Relaxed structures: I-42d CuPN2(101) on F-43m CuI(110)

4 cells of CuPN2(101) on 3 of CuI(110), with [010] along [1-10]; the film is strained by +1.3% and −4.9% in the plane and +1.8% along its normal. The learned potential PET-MAD placed the film on the substrate, for up to three pairs of terminations. DFT then relaxed up to 6 Å on each side of the interface, with the rest of the substrate held and the rest of the film rigid, and the same atoms of each slab alone.

The interface (67 Cu, 27 I, 80 N and 40 P atoms), relaxed in r2SCAN+rVV10:
214
Lattice="4.2321 0 0 0 17.9554 0 0 0 53.76" pbc="T T F"
I 2.1 1.431 7.38
I 2.1 7.417 7.38
I 2.1 13.402 7.38
Cu 4.214 0.667 8.571
Cu 4.214 6.653 8.571
Cu 4.214 12.638 8.571
Cu 2.138 2.717 9.562
Cu 2.138 8.703 9.562
Cu 2.138 14.688 9.562
I 0.013 4.346 9.694
I 0.013 10.332 9.694
I 0.013 16.317 9.694
Cu 0.006 5.941 11.695
Cu 0.006 11.926 11.695
Cu 0.006 17.911 11.695
I 2.12 1.448 11.818
I 2.12 7.433 11.818
I 2.12 13.419 11.818
Cu 2.116 2.993 13.892
I 0 4.489 13.892
Cu 2.116 8.978 13.892
I 0 10.474 13.892
Cu 2.116 14.963 13.892
I 0 16.459 13.892
Cu 0 0 16.008
I 2.116 1.496 16.008
Cu 0 5.985 16.008
I 2.116 7.481 16.008
Cu 0 11.97 16.008
I 2.116 13.467 16.008
Cu 2.116 2.993 18.124
I 0 4.489 18.124
Cu 2.116 8.978 18.124
I 0 10.474 18.124
Cu 2.116 14.963 18.124
I 0 16.459 18.124
I 2.072 13.39 20.135
Cu 0.003 0.073 20.174
I 2.118 1.539 20.212
I 2.135 7.376 20.239
Cu 0.022 5.884 20.337
Cu 4.186 11.812 20.388
Cu 2.115 15.299 21.889
Cu 2.168 8.794 22.418
I 0.018 16.695 22.366
Cu 2.057 2.713 22.547
I 4.183 4.333 22.478
I 0.042 10.289 22.456
Cu 4.136 1.297 23.298
I 2.556 13.522 23.783
I 1.731 7.322 24.6
I 2.021 1.413 24.78
Cu 0.482 5.076 25.021
Cu 0.641 13.093 25.2
Cu 2.673 5.615 26.214
Cu 2.523 14.267 26.266
N 4.028 4.3 26.644
N 4 13.148 26.821
Cu 2.821 2.783 27.003
Cu 2.785 11.73 27.294
N 3.74 1.207 27.906
N 3.765 10.142 27.941
N 1.639 5.726 27.955
P 2.65 8.903 28.005
N 1.635 14.685 27.982
P 2.648 17.9 27.986
P 0.558 4.517 28.051
P 0.56 13.475 28.175
N 1.31 3.085 28.533
N 3.433 7.57 28.661
N 1.308 12.042 28.652
N 3.432 16.569 28.665
P 0.551 1.699 29.033
P 2.691 6.2 29.087
P 0.554 10.631 29.093
P 2.696 15.204 29.108
N 1.642 0.491 29.295
N 3.769 4.955 29.302
N 1.651 9.435 29.331
N 3.764 13.961 29.372
Cu 2.651 3.432 30.044
Cu 0.57 7.944 30.067
Cu 2.68 12.408 30.109
Cu 0.571 16.97 30.064
N 4.064 1.974 30.545
N 1.945 6.425 30.573
N 4.051 10.925 30.576
N 1.937 15.432 30.58
Cu 2.669 0.516 30.976
Cu 0.563 4.958 30.992
Cu 2.67 9.467 31.007
Cu 0.585 13.962 31.048
N 1.625 3.457 31.867
N 3.74 7.946 31.864
N 1.62 12.434 31.878
N 3.738 16.934 31.864
P 0.556 2.219 32.001
P 2.672 6.701 32.008
P 0.556 11.193 32.016
P 2.674 15.687 32.012
N 1.292 0.834 32.527
N 3.408 5.323 32.527
N 1.292 9.812 32.527
N 3.408 14.301 32.527
P 2.684 3.936 33.03
P 0.568 8.425 33.03
P 2.684 12.914 33.03
P 0.568 17.403 33.03
N 3.732 2.685 33.175
N 1.616 7.174 33.175
N 3.732 11.663 33.175
N 1.616 16.152 33.175
Cu 2.677 1.139 34.032
Cu 0.561 5.628 34.032
Cu 2.677 10.117 34.032
Cu 0.561 14.606 34.032
N 1.968 4.193 34.488
N 4.084 8.682 34.488
N 1.968 13.171 34.488
N 4.084 17.66 34.488
Cu 0.558 2.753 34.945
Cu 2.674 7.242 34.945
Cu 0.558 11.731 34.945
Cu 2.674 16.22 34.945
N 1.616 1.213 35.8
N 3.732 5.701 35.8
N 1.616 10.19 35.8
N 3.732 14.679 35.8
P 2.686 4.45 35.946
P 0.569 8.939 35.946
P 2.686 13.427 35.946
P 0.569 17.916 35.946
N 3.408 3.061 36.447
N 1.292 7.55 36.447
N 3.408 12.039 36.447
N 1.292 16.527 36.447
P 2.684 1.674 36.95
P 0.568 6.163 36.95
P 2.684 10.652 36.95
P 0.568 15.14 36.95
N 3.732 0.423 37.095
N 1.616 4.912 37.095
N 3.732 9.4 37.095
N 1.616 13.889 37.095
Cu 0.561 3.366 37.952
Cu 2.677 7.855 37.952
Cu 0.561 12.343 37.952
Cu 2.677 16.832 37.952
N 1.968 1.931 38.408
N 4.084 6.42 38.408
N 1.968 10.909 38.408
N 4.084 15.397 38.408
Cu 0.558 0.491 38.865
Cu 2.674 4.98 38.865
Cu 0.558 9.469 38.865
Cu 2.674 13.957 38.865
N 3.732 3.439 39.719
N 1.616 7.928 39.719
N 3.732 12.417 39.719
N 1.616 16.906 39.719
P 2.686 2.188 39.866
P 0.569 6.676 39.866
P 2.686 11.165 39.866
P 0.569 15.654 39.866
N 3.408 0.799 40.367
N 1.292 5.288 40.367
N 3.408 9.776 40.367
N 1.292 14.265 40.367
P 0.559 3.902 40.885
P 2.673 8.393 40.892
P 0.559 12.88 40.885
P 2.673 17.37 40.892
N 1.621 2.656 41.023
N 3.736 7.145 41.02
N 1.621 11.634 41.023
N 3.736 16.122 41.02
Cu 0.553 1.101 41.872
Cu 2.68 5.606 41.867
Cu 0.553 10.079 41.872
Cu 2.68 14.584 41.867
N 4.047 4.177 42.304
N 1.939 8.654 42.321
N 4.047 13.155 42.304
N 1.939 17.632 42.321
Cu 2.698 2.711 42.843
Cu 0.573 7.198 42.811
Cu 2.698 11.688 42.843
Cu 0.573 16.175 42.811
N 3.771 1.186 43.547
N 3.771 10.164 43.547
N 1.638 5.665 43.561
N 1.638 14.642 43.561
P 0.58 4.406 43.792
P 2.691 8.965 43.815
P 0.58 13.383 43.792
P 2.691 17.943 43.815
N 1.319 3.035 44.197
N 3.446 7.548 44.25
N 1.319 12.013 44.197
N 3.446 16.526 44.25
P 2.676 6.134 44.817
P 2.676 15.112 44.817
N 1.638 0.455 44.939
P 0.521 1.724 44.917
N 3.714 4.862 44.897
N 1.638 9.433 44.939
P 0.521 10.701 44.917
N 3.714 13.84 44.897
Cu 0.769 7.777 45.585
Cu 0.769 16.755 45.585
N 2.067 6.465 46.247
N 2.067 15.443 46.247
Cu 0.554 5.412 46.409
Cu 0.554 14.39 46.409

The strained slab of I-42d CuPN2(101) alone (40 Cu, 80 N and 40 P atoms), relaxed in r2SCAN+rVV10:
160
Lattice="4.2321 0 0 0 17.9554 0 0 0 33.6" pbc="T T F"
Cu 2.556 5.143 6.755
Cu 2.556 14.121 6.755
N 4.105 4.19 6.999
N 4.105 13.168 6.999
Cu 2.85 2.809 7.595
Cu 2.85 11.787 7.595
N 3.737 1.19 8.287
N 1.583 5.746 8.319
P 2.628 8.915 8.34
N 3.737 10.168 8.287
N 1.583 14.724 8.319
P 2.628 17.892 8.339
P 0.527 4.498 8.425
P 0.527 13.477 8.425
N 1.309 3.076 8.952
N 3.413 7.587 9.017
N 1.309 12.054 8.952
N 3.413 16.565 9.017
P 0.543 1.677 9.422
P 2.67 6.221 9.441
P 0.543 10.655 9.422
P 2.67 15.199 9.441
N 1.63 0.474 9.669
N 3.741 4.971 9.67
N 1.63 9.452 9.669
N 3.741 13.949 9.67
Cu 2.649 3.446 10.437
Cu 0.551 7.97 10.418
Cu 2.65 12.424 10.437
Cu 0.551 16.948 10.418
N 4.043 1.968 10.915
N 1.922 6.44 10.927
N 4.043 10.946 10.915
N 1.922 15.418 10.927
Cu 2.658 0.506 11.342
Cu 2.658 9.483 11.342
Cu 0.547 4.971 11.353
Cu 0.547 13.949 11.353
N 1.605 3.465 12.227
N 3.723 7.956 12.216
N 1.605 12.443 12.226
N 3.723 16.933 12.216
P 0.541 2.222 12.362
P 2.656 6.708 12.36
P 0.541 11.2 12.362
P 2.656 15.686 12.36
N 1.277 0.839 12.879
N 3.393 5.328 12.879
N 1.277 9.817 12.879
N 3.393 14.306 12.879
P 2.67 3.941 13.383
P 0.553 8.43 13.383
P 2.67 12.918 13.383
P 0.553 17.407 13.383
N 3.717 2.69 13.528
N 1.601 7.178 13.528
N 3.717 11.667 13.528
N 1.601 16.156 13.528
Cu 2.662 1.144 14.385
Cu 0.546 5.633 14.385
Cu 2.662 10.121 14.385
Cu 0.546 14.61 14.385
N 1.953 4.198 14.84
N 4.069 8.687 14.84
N 1.953 13.175 14.84
N 4.069 17.664 14.84
Cu 0.543 2.758 15.298
Cu 2.659 7.247 15.298
Cu 0.543 11.735 15.298
Cu 2.659 16.224 15.298
N 1.601 1.217 16.152
N 3.717 5.706 16.152
N 1.601 10.195 16.152
N 3.717 14.684 16.152
P 2.671 4.454 16.298
P 0.554 8.943 16.298
P 2.671 13.432 16.298
P 0.554 17.921 16.298
N 3.393 3.066 16.799
N 1.277 7.554 16.799
N 3.393 12.043 16.799
N 1.277 16.532 16.799
P 2.67 1.679 17.303
P 0.553 6.167 17.303
P 2.67 10.656 17.303
P 0.553 15.145 17.303
N 3.717 0.427 17.448
N 1.601 4.916 17.448
N 3.717 9.405 17.448
N 1.601 13.894 17.448
Cu 0.546 3.37 18.305
Cu 2.662 7.859 18.305
Cu 0.546 12.348 18.305
Cu 2.662 16.837 18.305
N 1.953 1.935 18.76
N 4.069 6.424 18.76
N 1.953 10.913 18.76
N 4.069 15.402 18.76
Cu 0.543 0.495 19.217
Cu 2.659 4.984 19.217
Cu 0.543 9.473 19.217
Cu 2.659 13.962 19.217
N 3.717 3.444 20.072
N 1.601 7.933 20.072
N 3.717 12.421 20.072
N 1.601 16.91 20.072
P 2.671 2.192 20.218
P 0.554 6.681 20.218
P 2.671 11.17 20.218
P 0.554 15.659 20.218
N 3.393 0.803 20.719
N 1.277 5.292 20.719
N 3.393 9.781 20.719
N 1.277 14.27 20.719
P 0.544 3.906 21.238
P 2.658 8.397 21.244
P 0.544 12.884 21.238
P 2.658 17.375 21.244
N 1.606 2.661 21.375
N 3.721 7.149 21.372
N 1.606 11.638 21.375
N 3.721 16.127 21.372
Cu 0.539 1.106 22.225
Cu 2.665 5.611 22.22
Cu 0.539 10.084 22.225
Cu 2.665 14.589 22.22
N 4.032 4.182 22.656
N 1.924 8.659 22.674
N 4.032 13.16 22.656
N 1.924 17.637 22.674
Cu 2.683 2.715 23.195
Cu 0.558 7.202 23.163
Cu 2.683 11.693 23.195
Cu 0.558 16.18 23.163
N 3.756 1.191 23.9
N 1.623 5.669 23.914
N 3.756 10.169 23.9
N 1.623 14.647 23.914
P 0.566 4.41 24.145
P 0.566 13.388 24.145
P 2.676 8.97 24.168
P 2.676 17.948 24.168
N 1.304 3.04 24.55
N 1.304 12.018 24.55
N 3.431 7.553 24.602
N 3.431 16.53 24.602
N 3.699 4.867 25.25
P 2.661 6.138 25.17
N 3.699 13.844 25.25
P 2.661 15.116 25.17
N 1.623 0.46 25.291
P 0.506 1.728 25.269
N 1.623 9.438 25.291
P 0.506 10.706 25.269
Cu 0.754 7.782 25.938
Cu 0.754 16.759 25.938
N 2.052 6.47 26.599
N 2.052 15.448 26.599
Cu 0.539 5.417 26.762
Cu 0.539 14.394 26.762
